Relaxed structures from a DFT study of an adlayer of SiF on Ni-terminated δ-Ni2Si(100) (axes b < a < c)

They can include metastable forms and reference structures, such as a clean host or a free molecule. Learned potentials proposed many of the starting structures, and made any amorphous part.

A slab (F8Ni48Si32), relaxed in rev-vdW-DF2 with the first 32 atoms held:
88
Lattice="10.2355 0 0 -0.551 10.2207 0 0 0 25" pbc="T T F"
Ni 0.311 1.679 6
Ni 7.85 4.234 6
Ni 5.154 6.789 6
Ni 2.457 9.344 6
Ni 4.737 0.949 6.646
Ni 2.041 3.504 6.646
Ni 9.58 6.059 6.646
Ni 6.883 8.614 6.646
Si 9.008 0.055 6.872
Si 6.311 2.61 6.872
Si 3.615 5.165 6.872
Si 0.918 7.72 6.872
Si 2.542 1.332 7.232
Si -0.155 3.887 7.232
Si 7.384 6.443 7.232
Si 4.687 8.998 7.232
Ni 8.507 2.226 7.459
Ni 5.81 4.782 7.459
Ni 3.114 7.337 7.459
Ni 0.417 9.892 7.459
Ni 6.777 0.401 8.104
Ni 4.081 2.956 8.104
Ni 1.384 5.511 8.104
Ni 8.923 8.067 8.104
Ni 0.762 2.154 8.508
Ni 8.3 4.709 8.508
Ni 5.604 7.264 8.508
Ni 2.907 9.819 8.508
Ni 9.268 0.329 9.154
Ni 6.571 2.884 9.154
Ni 3.874 5.439 9.154
Ni 1.178 7.994 9.154
Si 4.984 1.209 9.345
Si 2.29 3.767 9.328
Si 9.826 6.32 9.345
Si 7.133 8.878 9.327
Si 8.772 2.496 9.731
Si 6.065 5.061 9.732
Si 3.379 7.606 9.732
Si 0.671 10.172 9.731
Ni 2.795 1.605 9.96
Ni 0.104 4.155 9.96
Ni 7.637 6.715 9.959
Ni 4.946 9.265 9.959
Ni 7.253 0.827 10.579
Ni 4.481 3.454 10.58
Ni 1.86 5.938 10.58
Ni 9.322 8.564 10.579
Ni 0.331 1.699 11.049
Ni 7.899 4.285 10.991
Ni 5.172 6.808 11.048
Ni 2.505 9.396 10.991
Ni 4.741 0.952 11.678
Si 6.345 2.645 11.666
Ni 2.037 3.5 11.651
Ni 9.583 6.063 11.678
Si 0.951 7.756 11.666
Ni 6.878 8.609 11.65
Si 9.038 0.086 11.95
Si 3.645 5.197 11.951
Si 2.507 1.287 12.252
Si -0.198 3.851 12.252
Si 7.35 6.397 12.252
Si 4.644 8.961 12.252
Ni 8.475 2.231 12.387
Ni 5.817 4.749 12.387
Ni 3.081 7.342 12.386
Ni 0.423 9.86 12.386
Ni 6.8 0.38 13.099
Ni 4.058 2.977 13.099
Ni 1.406 5.49 13.098
Ni 8.901 8.088 13.099
Si 4.997 1.224 14.068
Si 2.233 3.708 14.06
Si 9.84 6.333 14.068
Si 7.07 8.812 14.056
Si 7.535 2.156 14.413
Si 5.791 3.805 14.413
Si 2.139 7.264 14.412
Si 0.399 8.918 14.413
F 1.476 2.908 15.228
F 6.311 8.011 15.223
F 4.251 0.433 15.257
F 9.091 5.545 15.257
F 8.248 1.835 15.819
F 5.436 4.499 15.82
F 2.852 6.949 15.82
F 0.04 9.613 15.819

A slab (F8Ni48Si32), relaxed in rev-vdW-DF2 with the first 32 atoms held:
88
Lattice="10.2355 0 0 -0.551 10.2207 0 0 0 25" pbc="T T F"
Ni 0.311 1.679 6
Ni 7.85 4.234 6
Ni 5.154 6.789 6
Ni 2.457 9.344 6
Ni 4.737 0.949 6.646
Ni 2.041 3.504 6.646
Ni 9.58 6.059 6.646
Ni 6.883 8.614 6.646
Si 9.008 0.055 6.872
Si 6.311 2.61 6.872
Si 3.615 5.165 6.872
Si 0.918 7.72 6.872
Si 2.542 1.332 7.232
Si -0.155 3.887 7.232
Si 7.384 6.443 7.232
Si 4.687 8.998 7.232
Ni 8.507 2.226 7.459
Ni 5.81 4.782 7.459
Ni 3.114 7.337 7.459
Ni 0.417 9.892 7.459
Ni 6.777 0.401 8.104
Ni 4.081 2.956 8.104
Ni 1.384 5.511 8.104
Ni 8.923 8.067 8.104
Ni 0.762 2.154 8.508
Ni 8.3 4.709 8.508
Ni 5.604 7.264 8.508
Ni 2.907 9.819 8.508
Ni 9.268 0.329 9.154
Ni 6.571 2.884 9.154
Ni 3.874 5.439 9.154
Ni 1.178 7.994 9.154
Si 4.986 1.21 9.32
Si 9.828 6.321 9.32
Si 7.136 8.881 9.324
Si 2.296 3.773 9.412
Si 8.77 2.516 9.695
Si 0.692 10.17 9.694
Si 6.068 5.057 9.75
Si 3.374 7.609 9.75
Ni 2.803 1.604 9.988
Ni 0.102 4.162 9.988
Ni 7.633 6.721 9.959
Ni 4.952 9.262 9.959
Ni 7.288 0.863 10.6
Ni 4.476 3.476 10.577
Ni 1.882 5.934 10.577
Ni 9.357 8.602 10.6
Ni 0.282 1.648 10.925
Ni 7.913 4.238 11.035
Ni 2.457 9.407 11.035
Ni 5.123 6.757 11.079
Ni 4.817 0.913 11.617
Ni 9.54 6.137 11.617
Ni 6.853 8.583 11.64
Si 6.361 2.647 11.727
Si 0.953 7.771 11.727
Ni 1.956 3.414 11.756
Si 8.997 0.044 11.947
Si 3.564 5.112 12.151
Si 2.666 1.265 12.282
Si 10.007 4.008 12.283
Si 7.323 6.388 12.261
Si 4.636 8.934 12.261
Ni 5.804 4.742 12.435
Ni 3.075 7.328 12.436
Ni 8.594 2.22 12.57
Ni 0.406 9.979 12.57
Ni 4.126 2.948 13.018
Ni 1.373 5.556 13.018
Ni 6.798 0.382 13.101
Ni 8.903 8.086 13.101
Si 0.497 1.875 13.353
Si 4.979 1.222 14.089
Si 9.84 6.315 14.089
Si 7.066 8.807 14.052
Si 7.486 2.087 14.514
Si 5.764 3.744 14.459
Si 2.08 7.234 14.46
Si 0.333 8.864 14.514
F 0.826 2.221 14.892
F 4.243 0.364 15.241
F 9.022 5.535 15.241
F 6.331 8.03 15.247
F 5.374 4.449 15.849
F 2.804 6.88 15.85
F 8.133 1.704 15.937
F -0.084 9.488 15.937

A slab (F8Ni48Si32), relaxed in rev-vdW-DF2 with the first 32 atoms held:
88
Lattice="10.2355 0 0 -0.551 10.2207 0 0 0 25" pbc="T T F"
Ni 0.311 1.679 6
Ni 7.85 4.234 6
Ni 5.154 6.789 6
Ni 2.457 9.344 6
Ni 4.737 0.949 6.646
Ni 2.041 3.504 6.646
Ni 9.58 6.059 6.646
Ni 6.883 8.614 6.646
Si 9.008 0.055 6.872
Si 6.311 2.61 6.872
Si 3.615 5.165 6.872
Si 0.918 7.72 6.872
Si 2.542 1.332 7.232
Si -0.155 3.887 7.232
Si 7.384 6.443 7.232
Si 4.687 8.998 7.232
Ni 8.507 2.226 7.459
Ni 5.81 4.782 7.459
Ni 3.114 7.337 7.459
Ni 0.417 9.892 7.459
Ni 6.777 0.401 8.104
Ni 4.081 2.956 8.104
Ni 1.384 5.511 8.104
Ni 8.923 8.067 8.104
Ni 0.762 2.154 8.508
Ni 8.3 4.709 8.508
Ni 5.604 7.264 8.508
Ni 2.907 9.819 8.508
Ni 9.268 0.329 9.154
Ni 6.571 2.884 9.154
Ni 3.874 5.439 9.154
Ni 1.178 7.994 9.154
Si 4.982 1.226 9.341
Si 9.843 6.318 9.341
Si 7.135 8.88 9.255
Si 2.289 3.766 9.376
Si 6.056 5.071 9.699
Si 3.389 7.597 9.698
Si 8.761 2.508 9.752
Si 0.685 10.161 9.752
Ni 7.635 6.704 9.923
Ni 4.935 9.262 9.923
Ni 2.797 1.596 10.002
Ni 0.095 4.157 10.002
Ni 7.219 0.857 10.558
Ni 4.475 3.545 10.593
Ni 1.951 5.936 10.594
Ni 9.355 8.532 10.558
Ni 0.307 1.674 11.055
Ni 7.782 4.292 11.055
Ni 5.087 6.719 11.072
Ni 2.518 9.279 11.055
Ni 6.873 8.604 11.483
Ni 4.721 0.88 11.623
Ni 9.512 6.039 11.623
Si 6.25 2.671 11.742
Ni 2.011 3.473 11.669
Si 0.982 7.662 11.742
Si 9.013 0.061 11.97
Si 3.52 5.065 12.25
Si 7.311 6.412 12.21
Si 4.661 8.923 12.21
Si 2.479 1.296 12.324
Si -0.188 3.823 12.324
Ni 8.414 2.221 12.359
Ni 0.416 9.799 12.359
Ni 5.738 4.878 12.782
Ni 3.214 7.27 12.782
Ni 6.827 0.225 13.042
Ni 4.137 2.879 13.004
Ni 1.304 5.563 13.004
Ni 8.744 8.107 13.042
Si 5.016 1.087 14.025
Si 9.703 6.345 14.025
Si 5.138 6.772 14.031
Si 6.809 8.536 14.189
Si 7.538 1.983 14.408
Si 0.226 8.911 14.408
Si 5.725 3.516 14.598
Si 1.855 7.183 14.598
F 4.248 0.257 15.176
F 8.915 5.533 15.176
F 4.813 6.429 15.577
F 8.348 1.651 15.751
F 7.02 8.76 15.776
F -0.149 9.702 15.751
F 5.273 3.827 16.106
F 2.189 6.749 16.106

A slab (F8Ni48Si32), relaxed in rev-vdW-DF2 with the first 32 atoms held:
88
Lattice="10.2355 0 0 -0.551 10.2207 0 0 0 25" pbc="T T F"
Ni 0.311 1.679 6
Ni 7.85 4.234 6
Ni 5.154 6.789 6
Ni 2.457 9.344 6
Ni 4.737 0.949 6.646
Ni 2.041 3.504 6.646
Ni 9.58 6.059 6.646
Ni 6.883 8.614 6.646
Si 9.008 0.055 6.872
Si 6.311 2.61 6.872
Si 3.615 5.165 6.872
Si 0.918 7.72 6.872
Si 2.542 1.332 7.232
Si -0.155 3.887 7.232
Si 7.384 6.443 7.232
Si 4.687 8.998 7.232
Ni 8.507 2.226 7.459
Ni 5.81 4.782 7.459
Ni 3.114 7.337 7.459
Ni 0.417 9.892 7.459
Ni 6.777 0.401 8.104
Ni 4.081 2.956 8.104
Ni 1.384 5.511 8.104
Ni 8.923 8.067 8.104
Ni 0.762 2.154 8.508
Ni 8.3 4.709 8.508
Ni 5.604 7.264 8.508
Ni 2.907 9.819 8.508
Ni 9.268 0.329 9.154
Ni 6.571 2.884 9.154
Ni 3.874 5.439 9.154
Ni 1.178 7.994 9.154
Si 4.987 1.212 9.346
Si 2.295 3.767 9.291
Si 9.83 6.323 9.302
Si 7.132 8.882 9.29
Si 8.764 2.504 9.698
Si 6.074 5.054 9.698
Si 3.386 7.596 9.743
Si 0.662 10.178 9.742
Ni 0.095 4.144 9.943
Ni 7.627 6.705 9.943
Ni 2.798 1.598 9.955
Ni 4.939 9.268 9.954
Ni 7.275 0.862 10.608
Ni 4.514 3.478 10.609
Ni 1.859 5.938 10.556
Ni 9.323 8.564 10.556
Ni 2.471 9.359 11.021
Ni 0.226 1.706 11.115
Ni 7.844 4.228 11.072
Ni 5.186 6.705 11.115
Ni 2.033 3.48 11.562
Ni 9.57 6.049 11.556
Ni 6.859 8.606 11.561
Ni 4.712 0.922 11.672
Si 6.3 2.597 11.7
Si 0.9 7.701 11.762
Si 9.004 0.064 12
Si 3.624 5.162 12
Si 2.459 1.275 12.237
Si -0.153 3.881 12.23
Si 7.377 6.444 12.23
Si 4.635 8.913 12.236
Ni 3.065 7.316 12.388
Ni 0.399 9.842 12.389
Ni 8.448 2.268 12.652
Ni 5.855 4.725 12.652
Ni 1.365 5.55 13.006
Ni 8.96 8.049 13.005
Ni 6.79 0.248 13.088
Ni 3.927 2.961 13.088
Si 7.718 4.095 13.736
Si 4.922 1.144 14.013
Si 2.085 3.778 14.028
Si 7.154 8.675 14.028
Si 2.051 7.172 14.415
Si 0.308 8.819 14.415
Si 7.291 1.807 14.606
Si 5.456 3.544 14.607
F 8.521 4.942 14.852
F 4.17 0.349 15.198
F 1.379 2.915 15.187
F 6.33 7.924 15.187
F 2.876 6.944 15.778
F 0.035 9.633 15.776
F 7.872 1.505 16.072
F 5.124 4.108 16.073

A slab (F10Ni48Si34), relaxed in rev-vdW-DF2 with the first 32 atoms held:
92
Lattice="10.2355 0 0 -0.551 10.2207 0 0 0 25" pbc="T T F"
Ni 0.311 1.679 6
Ni 7.85 4.234 6
Ni 5.154 6.789 6
Ni 2.457 9.344 6
Ni 4.737 0.949 6.646
Ni 2.041 3.504 6.646
Ni 9.58 6.059 6.646
Ni 6.883 8.614 6.646
Si 9.008 0.055 6.872
Si 6.311 2.61 6.872
Si 3.615 5.165 6.872
Si 0.918 7.72 6.872
Si 2.542 1.332 7.232
Si -0.155 3.887 7.232
Si 7.384 6.443 7.232
Si 4.687 8.998 7.232
Ni 8.507 2.226 7.459
Ni 5.81 4.782 7.459
Ni 3.114 7.337 7.459
Ni 0.417 9.892 7.459
Ni 6.777 0.401 8.104
Ni 4.081 2.956 8.104
Ni 1.384 5.511 8.104
Ni 8.923 8.067 8.104
Ni 0.762 2.154 8.508
Ni 8.3 4.709 8.508
Ni 5.604 7.264 8.508
Ni 2.907 9.819 8.508
Ni 9.268 0.329 9.154
Ni 6.571 2.884 9.154
Ni 3.874 5.439 9.154
Ni 1.178 7.994 9.154
Si 4.991 1.224 9.325
Si 9.84 6.327 9.325
Si 7.134 8.879 9.256
Si 2.3 3.778 9.4
Si 8.762 2.526 9.698
Si 6.069 5.059 9.707
Si 3.376 7.61 9.707
Si 0.702 10.163 9.698
Ni 7.648 6.705 9.929
Ni 4.935 9.275 9.929
Ni 2.809 1.61 9.971
Ni 0.108 4.169 9.971
Ni 7.255 0.888 10.595
Ni 4.494 3.499 10.647
Ni 1.904 5.953 10.647
Ni 9.383 8.569 10.595
Ni 0.252 1.617 10.949
Ni 7.834 4.24 11.078
Ni 5.086 6.718 11.059
Ni 2.464 9.329 11.078
Ni 6.835 8.563 11.481
Ni 4.785 0.939 11.635
Ni 9.568 6.106 11.635
Ni 1.926 3.383 11.747
Si 6.321 2.675 11.781
Si 0.983 7.733 11.781
Si 8.385 10.199 11.93
Si 3.554 5.102 12.044
Si 2.603 1.205 12.232
Si 9.95 3.942 12.232
Si 7.32 6.377 12.202
Si 4.625 8.93 12.202
Ni 8.512 2.179 12.587
Ni 0.369 9.894 12.587
Ni 5.739 4.852 12.746
Ni 3.188 7.269 12.746
Ni 6.799 0.196 13.058
Ni 4.024 2.917 13.146
Ni 1.348 5.452 13.146
Ni 8.716 8.077 13.058
Si 0.327 1.695 13.314
Si 4.992 1.09 14.033
Si 9.707 6.321 14.033
Si 5.115 6.748 13.978
Si 6.773 8.498 14.182
Si 2.371 3.853 14.327
Si 7.438 1.871 14.518
Si 0.12 8.805 14.518
Si 5.753 3.549 14.602
Si 1.886 7.214 14.602
F 0.99 2.395 14.739
F 4.212 0.262 15.178
F 8.921 5.497 15.178
F 4.747 6.359 15.506
F 6.96 8.697 15.776
F 8.127 1.521 15.925
F 2.514 4.003 15.911
F -0.267 9.474 15.925
F 5.41 3.872 16.137
F 2.228 6.889 16.137

A slab (F10Ni48Si34), relaxed in rev-vdW-DF2 with the first 32 atoms held:
92
Lattice="10.2355 0 0 -0.551 10.2207 0 0 0 25" pbc="T T F"
Ni 0.311 1.679 6
Ni 7.85 4.234 6
Ni 5.154 6.789 6
Ni 2.457 9.344 6
Ni 4.737 0.949 6.646
Ni 2.041 3.504 6.646
Ni 9.58 6.059 6.646
Ni 6.883 8.614 6.646
Si 9.008 0.055 6.872
Si 6.311 2.61 6.872
Si 3.615 5.165 6.872
Si 0.918 7.72 6.872
Si 2.542 1.332 7.232
Si -0.155 3.887 7.232
Si 7.384 6.443 7.232
Si 4.687 8.998 7.232
Ni 8.507 2.226 7.459
Ni 5.81 4.782 7.459
Ni 3.114 7.337 7.459
Ni 0.417 9.892 7.459
Ni 6.777 0.401 8.104
Ni 4.081 2.956 8.104
Ni 1.384 5.511 8.104
Ni 8.923 8.067 8.104
Ni 0.762 2.154 8.508
Ni 8.3 4.709 8.508
Ni 5.604 7.264 8.508
Ni 2.907 9.819 8.508
Ni 9.268 0.329 9.154
Ni 6.571 2.884 9.154
Ni 3.874 5.439 9.154
Ni 1.178 7.994 9.154
Si 4.984 1.226 9.328
Si 9.843 6.32 9.328
Si 7.134 8.879 9.252
Si 2.298 3.775 9.452
Si 8.761 2.529 9.703
Si 6.07 5.062 9.702
Si 3.38 7.612 9.702
Si 0.705 10.162 9.703
Ni 7.65 6.707 9.925
Ni 4.937 9.278 9.925
Ni 2.802 1.614 10.008
Ni 0.113 4.162 10.008
Ni 7.255 0.889 10.592
Ni 4.497 3.495 10.626
Ni 1.9 5.956 10.627
Ni 9.384 8.57 10.592
Ni 0.253 1.617 10.934
Ni 7.828 4.251 11.066
Ni 5.103 6.735 11.051
Ni 2.475 9.323 11.066
Ni 6.846 8.576 11.477
Ni 4.795 0.925 11.636
Ni 9.553 6.115 11.637
Si 6.315 2.686 11.777
Si 0.994 7.728 11.777
Si 8.399 10.214 11.941
Ni 1.853 3.306 11.95
Si 3.56 5.107 11.973
Si 7.323 6.394 12.203
Si 4.642 8.934 12.203
Si 2.629 1.163 12.277
Si 9.907 3.966 12.277
Ni 8.501 2.181 12.54
Ni 0.372 9.883 12.54
Ni 5.742 4.889 12.746
Ni 3.224 7.274 12.746
Ni 6.82 0.191 13.062
Ni 4.112 2.924 13.108
Ni 1.35 5.541 13.107
Ni 8.71 8.098 13.062
Si 0.349 1.719 13.307
Si 5.027 1.096 14.043
Si 9.713 6.358 14.043
Si 5.128 6.763 13.997
Si 2.496 3.984 14.188
Si 6.783 8.509 14.206
Si 7.467 1.89 14.502
Si 0.138 8.836 14.502
Si 5.788 3.567 14.596
Si 1.901 7.249 14.595
F 0.649 2.034 14.87
F 4.239 0.279 15.189
F 8.939 5.528 15.191
F 4.755 6.368 15.524
F 2.36 3.841 15.77
F 6.973 8.71 15.798
F 8.143 1.525 15.908
F -0.264 9.491 15.908
F 5.401 3.875 16.124
F 2.23 6.879 16.123

A slab (F10Ni48Si34), relaxed in rev-vdW-DF2 with the first 32 atoms held:
92
Lattice="10.2355 0 0 -0.551 10.2207 0 0 0 25" pbc="T T F"
Ni 0.311 1.679 6
Ni 7.85 4.234 6
Ni 5.154 6.789 6
Ni 2.457 9.344 6
Ni 4.737 0.949 6.646
Ni 2.041 3.504 6.646
Ni 9.58 6.059 6.646
Ni 6.883 8.614 6.646
Si 9.008 0.055 6.872
Si 6.311 2.61 6.872
Si 3.615 5.165 6.872
Si 0.918 7.72 6.872
Si 2.542 1.332 7.232
Si -0.155 3.887 7.232
Si 7.384 6.443 7.232
Si 4.687 8.998 7.232
Ni 8.507 2.226 7.459
Ni 5.81 4.782 7.459
Ni 3.114 7.337 7.459
Ni 0.417 9.892 7.459
Ni 6.777 0.401 8.104
Ni 4.081 2.956 8.104
Ni 1.384 5.511 8.104
Ni 8.923 8.067 8.104
Ni 0.762 2.154 8.508
Ni 8.3 4.709 8.508
Ni 5.604 7.264 8.508
Ni 2.907 9.819 8.508
Ni 9.268 0.329 9.154
Ni 6.571 2.884 9.154
Ni 3.874 5.439 9.154
Ni 1.178 7.994 9.154
Si 4.991 1.223 9.323
Si 9.841 6.327 9.326
Si 7.134 8.879 9.256
Si 2.3 3.777 9.4
Si 8.762 2.526 9.699
Si 6.07 5.059 9.707
Si 3.377 7.61 9.708
Si 0.704 10.163 9.697
Ni 7.648 6.705 9.929
Ni 4.935 9.275 9.928
Ni 2.809 1.61 9.971
Ni 0.108 4.17 9.971
Ni 7.255 0.887 10.595
Ni 4.493 3.5 10.647
Ni 1.904 5.954 10.647
Ni 9.385 8.57 10.596
Ni 0.253 1.616 10.948
Ni 7.835 4.242 11.077
Ni 5.087 6.719 11.059
Ni 2.465 9.329 11.079
Ni 6.835 8.564 11.481
Ni 4.787 0.941 11.634
Ni 9.568 6.107 11.636
Ni 1.925 3.382 11.747
Si 6.322 2.677 11.779
Si 0.984 7.735 11.783
Si 8.386 10.2 11.931
Si 3.554 5.102 12.044
Si 2.605 1.205 12.232
Si 9.95 3.944 12.231
Si 7.32 6.378 12.203
Si 4.626 8.931 12.202
Ni 8.513 2.179 12.586
Ni 0.37 9.895 12.589
Ni 5.739 4.854 12.746
Ni 3.191 7.27 12.747
Ni 6.8 0.196 13.059
Ni 4.023 2.918 13.146
Ni 1.35 5.452 13.146
Ni 8.718 8.079 13.059
Si 0.332 1.702 13.31
Si 4.992 1.091 14.032
Si 9.709 6.322 14.034
Si 5.117 6.75 13.98
Si 6.775 8.5 14.183
Si 2.371 3.852 14.33
Si 7.438 1.872 14.518
Si 0.121 8.805 14.52
Si 5.753 3.55 14.601
Si 1.888 7.213 14.603
F 0.995 2.401 14.74
F 4.212 0.261 15.177
F 8.924 5.496 15.178
F 4.75 6.363 15.509
F 6.964 8.7 15.777
F 8.125 1.523 15.926
F 2.518 4.008 15.914
F -0.266 9.47 15.93
F 5.41 3.874 16.135
F 2.229 6.887 16.137

A slab (F12Ni48Si36), relaxed in rev-vdW-DF2 with the first 32 atoms held:
96
Lattice="10.2355 0 0 -0.551 10.2207 0 0 0 25" pbc="T T F"
Ni 0.311 1.679 6
Ni 7.85 4.234 6
Ni 5.154 6.789 6
Ni 2.457 9.344 6
Ni 4.737 0.949 6.646
Ni 2.041 3.504 6.646
Ni 9.58 6.059 6.646
Ni 6.883 8.614 6.646
Si 9.008 0.055 6.872
Si 6.311 2.61 6.872
Si 3.615 5.165 6.872
Si 0.918 7.72 6.872
Si 2.542 1.332 7.232
Si -0.155 3.887 7.232
Si 7.384 6.443 7.232
Si 4.687 8.998 7.232
Ni 8.507 2.226 7.459
Ni 5.81 4.782 7.459
Ni 3.114 7.337 7.459
Ni 0.417 9.892 7.459
Ni 6.777 0.401 8.104
Ni 4.081 2.956 8.104
Ni 1.384 5.511 8.104
Ni 8.923 8.067 8.104
Ni 0.762 2.154 8.508
Ni 8.3 4.709 8.508
Ni 5.604 7.264 8.508
Ni 2.907 9.819 8.508
Ni 9.268 0.329 9.154
Ni 6.571 2.884 9.154
Ni 3.874 5.439 9.154
Ni 1.178 7.994 9.154
Si 5 1.227 9.341
Si 2.299 3.777 9.259
Si 9.843 6.337 9.341
Si 7.141 8.887 9.259
Si 8.78 2.503 9.687
Si 6.072 5.069 9.687
Si 3.387 7.613 9.687
Si 0.678 10.18 9.687
Ni 2.808 1.602 9.911
Ni 0.1 4.167 9.911
Ni 7.65 6.712 9.911
Ni 4.943 9.278 9.911
Ni 7.316 0.863 10.644
Ni 4.513 3.52 10.644
Ni 1.923 5.974 10.644
Ni 9.355 8.63 10.644
Ni 0.203 1.565 11.108
Ni 5.045 6.675 11.108
Ni 7.739 4.116 11.167
Ni 2.345 9.227 11.167
Ni 2.001 3.462 11.512
Ni 6.843 8.572 11.512
Ni 4.627 0.832 11.627
Ni 9.469 5.942 11.627
Si 6.186 2.478 11.743
Si 0.793 7.588 11.743
Si 2.409 1.278 12.137
Si -0.201 3.751 12.137
Si 3.5 5.043 12.114
Si 7.251 6.388 12.137
Si 4.641 8.862 12.136
Si 8.342 10.153 12.114
Ni 8.586 2.096 12.825
Ni 5.676 4.852 12.825
Ni 3.192 7.206 12.825
Ni 0.283 9.963 12.825
Ni 6.631 0.221 13.112
Ni 3.91 2.8 13.112
Ni 1.238 5.332 13.112
Ni 8.752 7.911 13.112
Si 7.579 3.947 13.499
Si 2.186 9.058 13.498
Si 0.276 1.641 14.041
Si 5.118 6.751 14.04
Si 1.925 3.381 14.133
Si 6.766 8.491 14.132
Si 4.904 1.125 14.327
Si 9.747 6.235 14.327
Si 7.263 1.784 14.633
Si 5.436 3.515 14.633
Si 1.87 6.894 14.633
Si 0.042 8.626 14.633
F 8.387 4.801 14.699
F 2.994 9.911 14.699
F -0.004 1.345 15.604
F 4.838 6.455 15.604
F 2.18 3.65 15.711
F 7.02 8.759 15.711
F 4.847 1.064 15.96
F 9.689 6.174 15.96
F 7.71 1.621 16.152
F 5.25 3.952 16.152
F 2.317 6.731 16.152
F -0.144 9.063 16.152

A slab (F12Ni48Si36), relaxed in rev-vdW-DF2 with the first 32 atoms held:
96
Lattice="10.2355 0 0 -0.551 10.2207 0 0 0 25" pbc="T T F"
Ni 0.311 1.679 6
Ni 7.85 4.234 6
Ni 5.154 6.789 6
Ni 2.457 9.344 6
Ni 4.737 0.949 6.646
Ni 2.041 3.504 6.646
Ni 9.58 6.059 6.646
Ni 6.883 8.614 6.646
Si 9.008 0.055 6.872
Si 6.311 2.61 6.872
Si 3.615 5.165 6.872
Si 0.918 7.72 6.872
Si 2.542 1.332 7.232
Si -0.155 3.887 7.232
Si 7.384 6.443 7.232
Si 4.687 8.998 7.232
Ni 8.507 2.226 7.459
Ni 5.81 4.782 7.459
Ni 3.114 7.337 7.459
Ni 0.417 9.892 7.459
Ni 6.777 0.401 8.104
Ni 4.081 2.956 8.104
Ni 1.384 5.511 8.104
Ni 8.923 8.067 8.104
Ni 0.762 2.154 8.508
Ni 8.3 4.709 8.508
Ni 5.604 7.264 8.508
Ni 2.907 9.819 8.508
Ni 9.268 0.329 9.154
Ni 6.571 2.884 9.154
Ni 3.874 5.439 9.154
Ni 1.178 7.994 9.154
Si 4.999 1.224 9.334
Si 9.84 6.335 9.334
Si 7.14 8.886 9.253
Si 2.305 3.783 9.382
Si 8.773 2.521 9.675
Si 6.065 5.069 9.686
Si 3.387 7.606 9.686
Si 0.697 10.174 9.675
Ni 2.816 1.615 9.929
Ni 0.112 4.177 9.929
Ni 7.645 6.71 9.912
Ni 4.941 9.273 9.912
Ni 7.289 0.879 10.629
Ni 9.372 8.604 10.629
Ni 4.489 3.527 10.69
Ni 1.932 5.95 10.69
Ni 0.237 1.601 10.969
Ni 7.802 4.209 11.116
Ni 5.058 6.688 11.116
Ni 2.435 9.295 11.116
Ni 6.857 8.587 11.505
Ni 4.742 0.884 11.645
Ni 9.515 6.06 11.645
Si 6.249 2.572 11.733
Si 0.883 7.656 11.733
Ni 1.962 3.421 11.76
Si 8.373 10.187 12.014
Si 3.548 5.095 12.094
Si 2.577 1.292 12.156
Si -0.197 3.92 12.156
Si 7.275 6.431 12.154
Si 4.681 8.888 12.154
Ni 8.53 2.17 12.661
Ni 0.36 9.912 12.661
Ni 5.728 4.887 12.881
Ni 3.224 7.26 12.881
Ni 6.714 0.204 13.14
Ni 8.729 7.992 13.14
Ni 4.049 2.853 13.246
Ni 1.282 5.475 13.246
Si 0.382 1.754 13.305
Si 7.68 4.048 13.462
Si 2.28 9.164 13.462
Si 5.138 6.773 14.091
Si 6.788 8.514 14.223
Si 5.057 1.119 14.395
Si 2.373 3.855 14.355
Si 9.732 6.388 14.395
Si 7.446 1.801 14.582
Si 0.049 8.809 14.582
Si 5.644 3.507 14.707
F 8.518 4.809 14.718
Si 1.85 7.102 14.707
F 2.994 10.043 14.718
F 0.97 2.374 14.788
F 4.799 6.415 15.634
F 7.015 8.753 15.81
F 2.518 4.008 15.945
F 5.068 0.964 16.021
F 8.222 1.616 15.969
F 9.578 6.39 16.021
F -0.177 9.575 15.969
F 5.497 3.958 16.23
F 2.308 6.98 16.23
